Relaxed surfaces of Sc2AlFe3 (P63/mmc)

Miller indices refer to the conventional cell with roughly a = 5.1 Å, c = 8.2 Å. A slab's termination, or an adsorbate's site, needn't be the most stable one. Unless it was free, the lattice is the bulk crystal's, which may come from another functional.

A (0001) slab (8 Al, 24 Fe and 16 Sc atoms), relaxed in r2SCAN:
48
Lattice="5.0897 0 0 0 8.8157 0 0 0 31.2432" pbc="T T F"
Al 0 8.778 7.487
Sc 2.545 1.568 8.021
Sc 0 5.8 8.06
Fe 0 1.511 9.446
Fe 1.231 3.665 9.517
Fe 3.858 3.665 9.517
Fe 2.545 5.91 9.491
Fe 1.304 8.056 9.467
Fe 3.786 8.056 9.467
Sc 2.545 1.483 11.007
Sc 0 5.874 11.021
Al 0 0.005 11.515
Al 2.545 4.41 11.555
Sc 0 2.938 12.081
Sc 2.545 7.351 12.071
Fe 1.323 0.766 13.563
Fe 3.766 0.766 13.563
Fe 2.545 2.882 13.581
Fe 1.224 5.174 13.583
Fe 3.866 5.174 13.583
Fe 0 7.288 13.566
Sc 0 2.94 15.102
Sc 2.545 7.345 15.096
Al 0 0.001 15.614
Al 2.545 4.407 15.63
Sc 2.545 1.467 16.141
Sc 0 5.878 16.147
Fe 0 1.526 17.662
Fe 1.221 3.642 17.68
Fe 3.868 3.642 17.68
Fe 2.545 5.935 17.677
Fe 1.321 8.05 17.66
Fe 3.769 8.05 17.66
Sc 2.545 1.469 19.162
Sc 0 5.873 19.173
Al 2.545 4.403 19.728
Al 0 8.814 19.689
Sc 0 2.925 20.236
Sc 2.545 7.349 20.222
Fe 1.313 0.743 21.726
Fe 3.776 0.743 21.726
Fe 2.545 2.897 21.797
Fe 1.241 5.167 21.776
Fe 3.848 5.167 21.776
Fe 0 7.313 21.752
Sc 0 2.839 23.222
Sc 2.545 7.424 23.183
Al 2.545 4.446 23.756

A (0001) slab (4 Al, 12 Fe and 8 Sc atoms, net moment 1.1 μB), relaxed in r2SCAN with the first 10 atoms held:
24
Lattice="5.0897 0 0 -2.5449 4.4078 0 0 0 30.7144" pbc="T T F"
Sc 0 2.939 12.065
Fe 1.323 0.764 13.579
Fe 3.767 0.764 13.579
Fe 2.545 2.88 13.579
Sc 0 2.939 15.093
Al 0 0 15.622
Sc 2.545 1.469 16.15
Fe 0 1.528 17.664
Fe -1.222 3.644 17.664
Fe 1.222 3.644 17.664
Al 0 0 7.537
Sc 2.545 1.469 7.984
Fe 0 1.509 9.501
Fe -1.238 3.653 9.501
Fe 1.238 3.653 9.501
Sc 2.545 1.469 11.01
Al 0 0 11.54
Sc 2.545 1.469 19.168
Al 0 0 19.702
Sc 0 2.939 20.224
Fe 1.306 0.754 21.765
Fe 3.784 0.754 21.765
Fe 2.545 2.9 21.765
Sc 0 2.939 23.163

A (10-10) slab (6 Al, 18 Fe and 12 Sc atoms), relaxed in r2SCAN:
36
Lattice="5.0897 0 0 0 8.1716 0 0 0 26.771" pbc="T T F"
Sc 0 4.589 7.531
Sc 0 7.668 7.531
Fe 2.545 6.129 7.635
Fe 1.215 2.043 8.381
Fe 3.875 2.043 8.381
Al 2.545 0.008 8.988
Al 2.545 4.078 8.988
Fe 1.217 6.129 9.691
Fe 3.872 6.129 9.691
Sc 0 0.51 10.456
Fe 2.545 2.043 10.518
Sc 0 3.576 10.456
Fe 0 6.129 11.849
Sc 2.545 4.617 11.921
Sc 2.545 7.64 11.921
Fe 1.326 2.043 12.656
Fe 3.764 2.043 12.656
Al 0 0 13.385
Al 0 4.086 13.385
Fe 1.326 6.129 14.114
Fe 3.764 6.129 14.114
Sc 2.545 0.531 14.849
Sc 2.545 3.554 14.849
Fe 0 2.043 14.921
Sc 0 4.596 16.315
Fe 2.545 6.129 16.253
Sc 0 7.661 16.315
Fe 1.217 2.043 17.079
Fe 3.872 2.043 17.079
Al 2.545 4.094 17.783
Al 2.545 8.164 17.783
Fe 1.215 6.129 18.39
Fe 3.875 6.129 18.39
Fe 2.545 2.043 19.136
Sc 0 0.504 19.24
Sc 0 3.582 19.24

A (10-12) slab (8 Al, 24 Fe and 16 Sc atoms), relaxed in r2SCAN:
48
Lattice="5.0897 0 0 0 12.0204 0 0 0 26.6627" pbc="T T F"
Sc 0 2.966 7.637
Fe 1.242 0.352 7.996
Fe 3.848 0.352 7.996
Sc 2.545 9.815 8.218
Fe 0 5.791 8.531
Al 0 8.286 8.755
Al 2.545 2.312 8.859
Fe 0 10.794 9.312
Sc 2.545 6.798 9.404
Fe 1.217 4.208 9.82
Fe 3.873 4.208 9.82
Sc 0 1.581 10.289
Sc 2.545 11.809 10.481
Fe 1.331 9.147 10.765
Fe 3.759 9.147 10.765
Sc 0 6.543 11.211
Fe 2.545 2.566 11.406
Al 2.545 5.094 11.818
Al 0 11.067 11.844
Fe 2.545 7.608 12.265
Sc 0 3.675 12.464
Fe 1.318 1.011 12.836
Fe 3.771 1.011 12.836
Sc 2.545 10.386 13.229
Sc 0 8.602 13.433
Fe 1.227 5.956 13.827
Fe 3.863 5.956 13.827
Sc 2.545 3.292 14.198
Fe 0 11.38 14.397
Al 0 1.873 14.845
Al 2.545 7.921 14.818
Fe 0 4.401 15.257
Sc 2.545 0.425 15.451
Fe 1.214 9.841 15.897
Fe 3.876 9.841 15.897
Sc 0 7.179 16.181
Sc 2.545 5.387 16.373
Fe 1.328 2.759 16.842
Fe 3.762 2.759 16.842
Sc 0 0.17 17.258
Fe 2.545 8.194 17.351
Al 0 4.656 17.804
Al 2.545 10.702 17.907
Fe 2.545 1.177 18.131
Sc 0 9.173 18.445
Fe 1.303 6.616 18.667
Fe 3.786 6.616 18.667
Sc 2.545 4.002 19.026

A (10-11) slab (12 Al, 36 Fe and 24 Sc atoms), relaxed in r2SCAN:
72
Lattice="9.627 0 0 -2.6909 9.8173 0 0 0 26.5383" pbc="T T F"
Al 3.528 0.968 7.594
Fe 1.147 0.317 7.978
Sc 6.473 4.418 8
Fe -0.29 5.197 7.996
Sc 5.135 9.323 7.985
Sc 1.677 3.095 8.487
Sc 0.327 8.014 8.487
Fe 5.2 0.039 9.174
Fe 4.492 2.616 9.182
Fe 3.849 4.988 9.189
Fe 3.162 7.491 9.178
Al 6.899 1.887 9.373
Al 5.577 6.812 9.373
Fe -0.305 1.19 9.658
Fe -1.006 3.718 9.662
Fe -1.646 6.108 9.676
Fe -2.333 8.645 9.67
Sc 2.549 0.699 10.319
Sc 1.192 5.605 10.303
Sc 6.031 4.292 10.946
Sc 4.688 9.202 10.938
Fe 3.165 3.519 10.958
Fe 1.837 8.407 10.957
Al 0.749 2.845 11.302
Al -0.584 7.756 11.308
Sc 5.141 1.409 11.746
Fe 7.951 2.18 11.712
Sc 3.795 6.318 11.734
Fe 6.618 7.091 11.708
Sc 0.325 0.09 12.376
Sc -1.021 4.997 12.386
Fe 2.499 1.963 12.963
Fe 1.799 4.495 12.965
Fe 1.159 6.869 12.965
Fe 0.469 9.407 12.963
Al 4.238 3.806 13.27
Al 2.907 8.708 13.269
Fe 7.337 0.734 13.576
Fe 6.676 3.107 13.576
Fe 5.986 5.645 13.573
Fe 5.346 8.018 13.573
Sc -0.117 2.606 14.162
Sc -1.461 7.517 14.152
Fe 1.885 0.516 14.826
Sc 4.695 1.287 14.792
Fe 0.527 5.422 14.83
Sc 3.35 6.195 14.804
Al 7.73 4.758 15.23
Al 6.396 9.668 15.236
Sc 2.457 3.311 15.6
Fe 5.308 4.107 15.582
Sc 1.114 8.221 15.592
Fe 3.98 8.994 15.58
Sc 7.287 1.997 16.22
Sc 5.953 6.909 16.235
Fe 0.514 1.506 16.88
Fe -0.149 3.868 16.868
Fe -0.836 6.406 16.862
Fe -1.475 8.795 16.876
Al 2.937 0.809 17.165
Al 1.568 5.702 17.165
Fe 3.296 7.525 17.349
Fe 5.344 0.08 17.357
Fe 4.636 2.657 17.364
Fe 3.983 5.023 17.36
Sc 6.819 4.5 18.052
Sc 5.469 9.419 18.051
Fe 7.434 7.317 18.542
Sc 0.671 8.095 18.538
Fe 8.689 2.379 18.56
Sc 2.011 3.191 18.553
Al 6.308 1.728 18.945

A (11-20) slab (10 Al, 30 Fe and 20 Sc atoms), relaxed in r2SCAN:
60
Lattice="8.1716 0 0 0 8.8157 0 0 0 27.5232" pbc="T T F"
Fe 6.129 0.732 7.65
Fe 2.043 8.085 7.651
Sc 0.475 1.479 8.721
Sc 3.611 1.479 8.721
Al 0 4.408 8.709
Al 4.085 4.408 8.709
Sc 4.561 7.337 8.721
Sc 7.696 7.337 8.721
Fe 6.129 2.892 8.833
Fe 2.043 5.923 8.833
Fe 6.129 0.748 9.926
Fe 2.043 8.067 9.926
Fe 2.043 3.643 10.003
Fe 6.129 5.172 10.003
Al 0 0 11.225
Al 4.086 0 11.225
Fe 2.043 1.528 11.195
Sc 4.612 2.923 11.248
Sc 7.646 2.923 11.248
Sc 0.526 5.892 11.248
Sc 3.56 5.892 11.248
Fe 6.129 7.288 11.195
Fe 2.043 3.648 12.436
Fe 6.129 5.168 12.436
Fe 6.129 0.741 12.548
Fe 2.043 8.074 12.548
Sc 0.525 1.462 13.762
Sc 3.561 1.462 13.762
Fe 6.129 2.877 13.762
Al 0 4.408 13.762
Al 4.086 4.408 13.762
Fe 2.043 5.939 13.762
Sc 4.611 7.354 13.762
Sc 7.647 7.354 13.762
Fe 6.129 0.741 14.975
Fe 2.043 8.074 14.975
Fe 2.043 3.648 15.087
Fe 6.129 5.168 15.088
Al 0 0 16.299
Al 4.086 0 16.299
Fe 2.043 1.528 16.328
Sc 4.612 2.923 16.275
Sc 7.646 2.923 16.275
Sc 0.526 5.892 16.275
Sc 3.56 5.892 16.275
Fe 6.129 7.288 16.328
Fe 2.043 3.643 17.52
Fe 6.129 5.172 17.521
Fe 6.129 0.748 17.597
Fe 2.043 8.067 17.597
Fe 6.129 2.892 18.69
Fe 2.043 5.923 18.69
Sc 0.475 1.479 18.802
Sc 3.611 1.479 18.802
Al 0 4.408 18.814
Al 4.085 4.408 18.814
Sc 4.561 7.337 18.802
Sc 7.696 7.337 18.802
Fe 6.129 0.732 19.873
Fe 2.043 8.085 19.872

A (11-22) slab (10 Al, 30 Fe and 20 Sc atoms), relaxed in r2SCAN:
60
Lattice="8.8157 0 0 0 9.627 0 0 0 25.7006" pbc="T T F"
Fe 1.488 5.027 7.664
Sc 7.273 1.688 8.27
Sc 5.887 6.437 8.26
Al 4.409 2.06 8.499
Al 8.792 6.866 8.458
Fe 3.64 4.475 8.592
Fe 0.636 9.26 8.632
Fe 8.135 4.453 8.678
Fe 5.174 9.317 8.696
Sc 1.491 2.56 8.833
Sc 2.899 7.335 8.785
Fe 5.921 3.809 9.615
Fe 7.299 8.601 9.583
Sc 1.478 5.135 10.438
Sc 2.944 0.326 10.469
Fe 5.148 7.965 10.619
Al 8.793 0.781 10.693
Fe 3.649 3.122 10.709
Fe 8.037 3.164 10.655
Al 4.415 5.572 10.682
Fe 0.783 7.949 10.672
Sc 5.864 1.201 10.966
Sc 7.347 6.009 10.953
Fe 1.511 2.493 11.775
Fe 2.9 7.323 11.752
Sc 5.877 3.792 12.569
Sc 7.348 8.603 12.563
Fe 3.641 1.868 12.826
Al 0 4.245 12.85
Fe 0.763 6.691 12.804
Fe 8.052 1.8 12.896
Fe 5.175 6.623 12.874
Al 4.408 9.059 12.85
Sc 2.938 4.698 13.131
Sc 1.468 9.515 13.137
Fe 5.916 1.167 13.948
Fe 7.304 5.998 13.925
Sc 1.468 2.482 14.747
Sc 2.951 7.289 14.734
Fe 8.033 0.541 15.027
Al 4.4 2.919 15.018
Fe 0.778 5.326 15.045
Fe 5.167 5.369 14.991
Al 0.023 7.709 15.008
Fe 3.668 0.525 15.081
Sc 5.871 8.164 15.231
Sc 7.337 3.355 15.263
Fe 2.894 4.682 16.085
Fe 1.516 9.516 16.116
Sc 5.916 1.155 16.915
Sc 7.325 5.931 16.867
Fe 0.68 4.037 17.023
Fe 3.642 8.801 17.005
Fe 5.175 4.016 17.108
Fe 8.179 8.857 17.067
Al 0.023 1.624 17.242
Al 4.407 6.431 17.201
Sc 2.928 2.053 17.44
Sc 1.542 6.803 17.43
Fe 7.328 3.463 18.036

A (10-13) slab (10 Al, 30 Fe and 20 Sc atoms, net moment 0.4 μB), relaxed in r2SCAN with the first 20 atoms held:
60
Lattice="5.0897 0 0 2.5449 15.5446 0 0 0 26.2619" pbc="T T F"
Sc 2.545 10.823 10.989
Fe 3.767 13.519 11.103
Fe 6.413 13.519 11.103
Sc 2.545 0.62 11.248
Fe 5.09 4.521 11.86
Al 2.545 8.045 12.084
Fe 5.09 11.569 12.308
Sc 2.545 15.471 12.92
Fe 1.323 2.572 13.065
Fe 3.767 2.572 13.065
Sc 2.545 5.268 13.179
Al 5.09 13.943 13.243
Sc 5.09 7.073 13.306
Fe 3.868 9.769 13.421
Fe 6.312 9.769 13.421
Sc 2.545 12.415 13.565
Fe 2.545 0.772 14.178
Al 5.09 4.296 14.401
Fe 2.545 7.82 14.625
Sc 5.09 11.721 15.237
Al 5.09 0.058 7.494
Fe 2.545 3.428 7.805
Sc 5.09 7.462 8.293
Al 2.545 5.835 8.536
Fe 3.818 9.97 8.555
Fe 6.362 9.97 8.555
Sc 2.545 12.761 8.634
Sc 5.09 14.699 8.662
Fe 1.306 1.662 8.863
Fe 3.784 1.662 8.863
Sc 5.09 4.265 8.906
Fe 2.545 8.216 9.544
Al 5.09 11.827 9.75
Fe 2.545 15.324 10.002
Sc 2.545 3.68 10.607
Fe 1.216 6.316 10.686
Fe 3.873 6.316 10.686
Sc 5.09 9.005 10.894
Al 5.09 2.149 10.951
Sc 5.09 1.539 15.45
Fe 3.775 14.378 15.445
Fe 6.405 14.378 15.445
Al 2.545 10.206 15.525
Sc 2.545 3.342 15.603
Fe 1.328 6.026 15.812
Fe 3.761 6.026 15.812
Sc 5.09 8.662 15.873
Fe 2.545 12.581 16.554
Al 2.545 0.538 16.743
Fe 5.09 4.135 16.939
Sc 2.545 8.09 17.574
Fe 3.873 10.659 17.597
Fe 6.307 10.659 17.597
Sc 5.09 13.155 17.807
Sc 2.545 15.23 17.814
Fe 1.238 2.356 17.932
Fe 3.852 2.356 17.932
Al 5.09 6.515 17.959
Sc 2.545 4.903 18.193
Fe 5.09 8.933 18.688

A (20-23) slab (12 Al, 36 Fe and 24 Sc atoms, net moment 1.3 μB), relaxed in r2SCAN with the first 31 atoms held:
72
Lattice="5.0897 0 0 2.5449 21.0228 0 0 0 26.4163" pbc="T T F"
Fe 3.767 14.774 11.329
Fe 6.413 14.774 11.329
Fe 2.545 4.207 11.397
Al 2.545 6.756 11.495
Fe 2.545 9.305 11.592
Fe 3.868 19.762 11.66
Fe 6.312 19.762 11.66
Sc 2.545 12.192 12.113
Sc 5.09 5.421 12.304
Al 5.09 0.807 12.351
Sc 2.545 17.217 12.399
Sc 5.09 10.446 12.59
Fe 1.323 2.876 13.043
Fe 3.767 2.876 13.043
Fe 5.09 13.332 13.111
Al 5.09 15.881 13.208
Fe 5.09 18.431 13.306
Fe 1.222 7.864 13.374
Fe 3.868 7.864 13.374
Sc 2.545 0.294 13.826
Sc 2.545 14.546 14.018
Sc 2.545 5.319 14.112
Al 2.545 9.933 14.065
Sc 2.545 19.571 14.303
Fe 5.09 1.435 14.824
Fe 3.868 12.001 14.756
Fe 6.312 12.001 14.756
Al 5.09 3.984 14.921
Fe 5.09 6.533 15.019
Fe 3.767 16.989 15.087
Fe 6.413 16.989 15.087
Sc 5.09 4.085 7.627
Fe 5.09 7.08 8.153
Al 5.09 9.574 8.218
Fe 1.24 1.524 8.374
Fe 3.85 1.524 8.374
Sc 2.545 8.208 8.845
Al 2.545 3.602 8.919
Sc 5.09 20.053 8.993
Sc 2.545 13.19 9.302
Fe 1.22 5.636 9.611
Fe 3.87 5.636 9.611
Fe 2.545 16.146 9.832
Al 2.545 18.642 9.757
Fe 5.09 0.157 9.918
Fe 1.308 10.649 10.033
Fe 3.781 10.649 10.033
Sc 5.09 3.08 10.436
Al 5.09 12.718 10.628
Sc 5.09 17.252 10.588
Sc 5.09 8.083 10.714
Sc 2.545 1.337 10.909
Sc 5.09 9.401 15.503
Sc 2.545 2.666 15.723
Sc 5.09 14.507 15.835
Al 5.09 19.048 15.795
Sc 2.545 7.651 15.981
Fe 1.227 0.105 16.412
Fe 3.863 0.105 16.412
Fe 2.545 10.573 16.507
Fe 2.545 15.615 16.578
Al 2.545 13.117 16.663
Fe 1.312 5.096 16.783
Fe 3.778 5.096 16.783
Sc 2.545 18.502 17.093
Sc 5.09 11.7 17.428
Sc 5.09 2.559 17.509
Al 5.09 7.122 17.495
Fe 1.295 9.206 18.046
Fe 3.794 9.206 18.046
Fe 2.545 3.736 18.215
Sc 2.545 6.544 18.781

A (21-30) slab (14 Al, 42 Fe and 28 Sc atoms), relaxed in r2SCAN:
84
Lattice="8.1716 0 0 0 13.4661 0 0 0 26.0067" pbc="T T F"
Fe 6.129 5.831 7.631
Sc 4.518 12.587 7.569
Sc 7.74 12.587 7.569
Fe 2.043 4.408 7.899
Al 4.108 9.643 8.022
Al 8.15 9.643 8.022
Fe 2.043 11.106 7.985
Fe 6.129 1.357 8.368
Fe 6.129 8.162 8.455
Sc 0.47 6.75 8.57
Sc 3.616 6.75 8.57
Fe 2.043 13.432 8.693
Sc 4.598 3.805 9.092
Sc 7.659 3.805 9.092
Fe 6.129 10.663 9.14
Fe 2.043 2.431 9.485
Fe 2.043 9.132 9.455
Al 0.009 0.979 9.715
Al 4.076 0.979 9.715
Fe 6.129 6.242 9.888
Fe 6.129 12.937 9.929
Fe 2.043 4.772 10.162
Sc 0.524 11.563 10.271
Sc 3.562 11.563 10.271
Fe 6.129 1.966 10.795
Sc 4.61 8.645 10.796
Sc 7.648 8.645 10.796
Fe 2.043 7.26 11.014
Fe 2.043 0.489 11.15
Al 0.005 5.759 11.315
Al 4.081 5.759 11.315
Fe 6.129 4.27 11.608
Fe 6.129 11.089 11.564
Sc 0.522 2.897 11.904
Sc 3.564 2.897 11.904
Fe 2.043 9.572 11.854
Sc 4.615 0.014 12.474
Sc 7.642 0.014 12.474
Fe 6.129 6.76 12.459
Fe 2.043 5.286 12.781
Fe 2.043 12.077 12.755
Al 0 10.581 13.003
Al 4.086 10.581 13.003
Fe 6.129 2.409 13.225
Fe 6.129 9.084 13.252
Fe 2.043 0.935 13.547
Sc 0.529 7.681 13.532
Sc 3.557 7.681 13.532
Sc 4.608 4.798 14.102
Sc 7.649 4.798 14.102
Fe 6.129 11.59 14.152
Fe 2.043 3.425 14.398
Fe 2.043 10.072 14.442
Al 4.091 1.936 14.691
Al 8.167 1.936 14.691
Fe 6.129 7.206 14.857
Fe 6.129 0.436 14.992
Fe 2.043 5.729 15.211
Sc 0.524 12.516 15.21
Sc 3.562 12.516 15.21
Sc 4.61 9.598 15.735
Sc 7.648 9.598 15.735
Fe 6.129 2.923 15.844
Fe 2.043 1.453 16.119
Fe 2.043 8.224 16.078
Al 4.095 6.716 16.292
Al 8.162 6.716 16.292
Fe 6.129 5.264 16.521
Fe 6.129 12.029 16.551
Sc 0.513 3.89 16.914
Sc 3.573 3.89 16.914
Fe 2.043 10.499 16.866
Fe 6.129 7.729 17.313
Sc 4.555 0.946 17.436
Sc 7.702 0.946 17.436
Fe 2.043 6.339 17.638
Fe 2.043 12.999 17.552
Fe 6.129 10.055 18.021
Al 0.022 11.518 17.984
Al 4.064 11.518 17.984
Fe 6.129 3.287 18.107
Fe 2.043 1.864 18.375
Sc 0.432 8.575 18.437
Sc 3.654 8.575 18.437

A (20-21) slab (10 Al, 30 Fe and 20 Sc atoms, net moment 1.2 μB), relaxed in r2SCAN with the first 23 atoms held:
60
Lattice="5.0897 0 0 2.5449 16.9271 0 0 0 25.1848" pbc="T T F"
Al 2.545 10.687 10.859
Sc 5.09 6.87 11.351
Sc 2.545 2.542 11.706
Fe 3.868 16.803 11.717
Fe 6.312 16.803 11.717
Fe 2.545 8.316 11.802
Al 2.545 14.632 11.923
Fe 5.09 4.019 12.044
Sc 5.09 9.794 12.14
Fe 3.868 12.46 12.128
Fe 6.312 12.46 12.128
Sc 2.545 5.466 12.494
Al 5.09 1.649 12.987
Sc 5.09 14.759 13.479
Fe 1.323 7.765 13.845
Fe 3.767 7.765 13.845
Sc 2.545 10.432 13.834
Fe 2.545 16.206 13.93
Al 5.09 5.594 14.051
Fe 5.09 11.909 14.172
Sc 2.545 0.756 14.268
Fe 1.323 3.423 14.256
Fe 3.767 3.423 14.256
Sc 5.09 3.712 7.542
Fe 1.29 0.908 7.627
Fe 3.8 0.908 7.627
Al 5.09 15.625 7.584
Fe 5.09 9.628 7.709
Sc 2.545 10.888 7.908
Fe 2.545 5.135 7.973
Fe 3.836 13.455 7.991
Fe 6.343 13.455 7.991
Sc 5.09 6.757 8.256
Al 2.545 2.775 8.731
Sc 2.545 15.815 9.131
Fe 2.545 0.363 9.634
Fe 3.87 8.939 9.616
Fe 6.309 8.939 9.616
Sc 5.09 11.567 9.628
Al 2.545 6.797 9.802
Fe 1.22 4.597 9.942
Fe 3.87 4.597 9.942
Fe 2.545 13.012 9.935
Sc 5.09 1.871 10
Sc 5.09 14.492 10.378
Sc 2.545 13.376 14.618
Al 5.09 9.555 15.15
Sc 2.545 5.715 15.546
Fe 5.09 7.174 15.898
Fe 3.791 15.683 15.92
Fe 6.388 15.683 15.92
Sc 5.09 1.328 15.987
Fe 2.545 2.841 16.2
Al 5.09 13.564 16.213
Fe 3.77 11.426 16.265
Fe 6.409 11.426 16.265
Sc 2.545 8.692 16.409
Sc 5.09 4.319 16.707
Al 2.545 0.507 17.186
Sc 2.545 13.807 17.56

A (11-21) slab (10 Al, 30 Fe and 20 Sc atoms, net moment 1.1 μB), relaxed in r2SCAN with the first 21 atoms held:
60
Lattice="8.8157 0 0 4.4078 8.5587 0 0 0 27.0005" pbc="T T F"
Sc 10.285 6.54 11.497
Al 4.408 7.045 11.654
Sc 7.346 7.55 11.811
Fe 8.052 4.731 12.213
Fe 7.288 0.437 12.261
Fe 3.644 4.701 12.31
Sc 2.939 1.883 12.711
Al 8.816 2.388 12.869
Sc 5.877 2.892 13.026
Fe 5.172 0.074 13.428
Fe 0.764 0.044 13.524
Fe 10.343 4.338 13.476
Sc 5.877 5.784 13.926
Al 8.816 6.289 14.084
Sc 11.754 6.793 14.241
Fe 3.644 3.975 14.643
Fe 8.052 3.945 14.739
Fe 7.288 8.239 14.691
Sc 7.346 1.126 15.141
Al 4.408 1.631 15.298
Sc 1.469 2.136 15.456
Fe 3.686 6.048 7.626
Sc 2.871 3.299 7.925
Al 8.835 3.843 8.077
Sc 5.867 4.379 8.271
Fe 5.063 1.536 8.755
Fe 9.579 1.597 8.778
Fe 10.352 5.735 8.768
Sc 5.881 7.367 9.086
Al 8.809 7.722 9.15
Sc 11.714 8.252 9.336
Fe 2.9 1.151 9.836
Fe 3.653 5.451 9.82
Fe 8.03 5.421 9.853
Sc 7.347 2.64 10.337
Al 4.392 3.151 10.47
Sc 10.291 3.633 10.644
Fe 0.732 0.802 10.991
Fe 5.192 0.773 11.049
Fe 5.923 5.093 11.029
Fe 5.932 3.58 15.921
Fe 5.154 7.899 15.873
Fe 9.577 7.868 15.94
Sc 10.299 5.051 16.328
Al 4.397 5.54 16.487
Sc 7.334 6.065 16.63
Fe 3.667 3.233 17.146
Fe 8.057 3.236 17.071
Fe 11.717 7.517 17.115
Sc 2.899 0.412 17.612
Al 8.821 0.931 17.802
Sc 5.884 1.296 17.886
Fe 1.533 2.957 18.193
Fe 9.502 7.101 18.172
Fe 5.178 7.1 18.257
Sc 5.891 4.355 18.71
Al 8.837 4.805 18.909
Sc 2.926 5.405 19.042
Fe 3.678 2.63 19.342
Fe 7.342 6.782 19.303

A (11-23) slab (12 Al, 36 Fe and 24 Sc atoms, net moment 0.9 μB), relaxed in r2SCAN with the first 29 atoms held:
72
Lattice="8.8157 0 0 4.4078 11.1831 0 0 0 26.0204" pbc="T T F"
Sc 7.346 4.62 11.065
Fe 5.172 6.63 11.132
Fe 1.528 1.004 11.169
Fe 9.579 6.561 11.206
Sc 11.754 8.57 11.273
Al 8.816 8.957 11.634
Sc 5.877 9.343 11.995
Fe 8.052 0.1 12.136
Fe 3.644 0.169 12.062
Fe 2.88 5.726 12.099
Sc 5.877 2.11 12.203
Al 8.816 2.496 12.564
Sc 2.939 2.883 12.925
Fe 9.579 4.892 12.992
Fe 10.343 10.449 13.029
Fe 5.172 4.823 13.066
Sc 7.346 6.833 13.133
Al 4.408 7.219 13.494
Sc 10.285 7.606 13.855
Fe 12.46 9.615 13.921
Fe 7.288 3.989 13.958
Fe 8.052 9.546 13.995
Sc 1.469 0.373 14.062
Al 4.408 0.759 14.423
Sc 7.346 1.145 14.784
Fe 9.579 3.086 14.925
Fe 5.172 3.155 14.851
Fe 5.935 8.712 14.888
Sc 2.939 5.095 14.992
Fe 10.29 4.313 7.642
Sc 7.223 0.943 7.669
Fe 9.635 10.051 7.666
Al 4.392 1.213 7.9
Sc 1.516 1.727 8.359
Fe 3.643 3.586 8.441
Fe 8.133 3.555 8.534
Sc 5.888 5.584 8.488
Fe 11.68 9.198 8.521
Al 8.796 5.992 8.789
Sc 2.907 6.375 9.144
Fe 5.913 2.727 9.317
Fe 5.098 8.257 9.429
Fe 9.585 8.318 9.357
Sc 7.373 10.227 9.396
Al 4.432 10.707 9.752
Fe 8.048 1.872 10.192
Fe 7.302 7.427 10.232
Sc 10.265 11.078 10.166
Fe 3.645 1.829 10.268
Sc 10.296 3.896 10.393
Al 4.417 4.259 10.703
Al 8.825 5.45 15.351
Sc 5.869 5.818 15.623
Fe 2.884 2.281 15.818
Fe 8.018 7.887 15.827
Fe 3.663 7.845 15.873
Sc 10.26 9.829 15.896
Al 4.434 10.199 16.308
Fe 0.683 1.471 16.629
Fe 5.173 1.426 16.704
Sc 7.362 10.682 16.68
Fe 10.312 7.013 16.76
Sc 7.333 3.325 16.874
Al 4.399 3.753 17.242
Fe 7.27 0.543 17.529
Fe 3.661 6.155 17.497
Sc 10.348 4.11 17.561
Fe 8.169 6.198 17.588
Sc 5.891 7.956 17.691
Al 8.79 8.545 18.189
Sc 11.64 8.817 18.392
Fe 9.634 10.889 18.401
